Relaxed surfaces of TiTaN2 (P4/mmm)

Miller indices refer to the conventional cell with roughly a = 3.1 Å, c = 4.3 Å. A slab's termination, or an adsorbate's site, needn't be the most stable one. Unless it was free, the lattice is the bulk crystal's, which may come from another functional.

A (103) slab (16 N, 8 Ta and 8 Ti atoms), relaxed in r2SCAN with the first 16 atoms held:
32
Lattice="3.0609 0 0 0 10.1437 0 0 0 25.954" pbc="T T F"
N 1.53 3.217 10.701
N 0 8.288 10.701
Ti 0 1.831 11.351
Ta 1.53 6.903 11.351
N 1.53 0.446 12.002
N 0 5.517 12.002
Ta 1.53 4.132 12.652
Ti 0 9.204 12.652
N 0 2.747 13.302
N 1.53 7.818 13.302
Ta 1.53 1.361 13.952
Ti 0 6.433 13.952
N 1.53 5.048 14.603
N 0 10.119 14.603
Ti 0 3.662 15.253
Ta 1.53 8.734 15.253
Ti 0 9.99 7.702
N 1.53 8.678 8.017
Ti 0 7.406 8.848
Ta 1.53 2.272 8.871
N 1.53 5.994 9.338
N 0 0.927 9.427
Ti 0 4.701 9.965
Ta 1.53 9.687 10.037
N 1.53 2.239 15.896
N 0 7.361 15.95
Ta 1.53 5.927 16.395
Ti 0 0.731 16.887
N 1.53 9.765 17.022
N 0 4.727 17.31
Ta 1.53 3.195 17.637
N 0 2.061 18.3

A (210) slab (16 N, 8 Ta and 8 Ti atoms), relaxed in r2SCAN with the first 12 atoms held:
32
Lattice="4.3097 0 0 0 6.8443 0 0 0 25.1665" pbc="T T F"
N 0 3.422 10.872
Ta 2.155 3.422 10.872
Ti 0 5.475 11.557
N 2.155 5.475 11.557
N 0 0.684 12.241
Ta 2.155 0.684 12.241
Ti 0 2.738 12.925
N 2.155 2.738 12.925
N 0 4.791 13.61
Ta 2.155 4.791 13.61
Ti 0 0 14.294
N 2.155 0 14.294
N 2.155 0.126 7.494
Ti 0 0.195 7.685
N 0 2.106 8.054
Ta 2.155 2.06 8.347
N 2.155 4.112 8.663
Ti 0 3.968 8.971
Ta 2.155 5.982 9.373
N 0 6.11 9.472
Ti 0 1.344 10.208
N 2.155 1.292 10.224
N 0 2.087 14.934
Ta 2.155 2.064 15.039
Ti 0 4.249 15.727
N 2.155 4.187 15.668
Ta 2.155 6.334 16.305
N 0 6.203 16.376
Ti 0 1.397 16.867
N 2.155 1.255 17.299
Ta 2.155 3.284 17.462
N 0 3.316 17.638
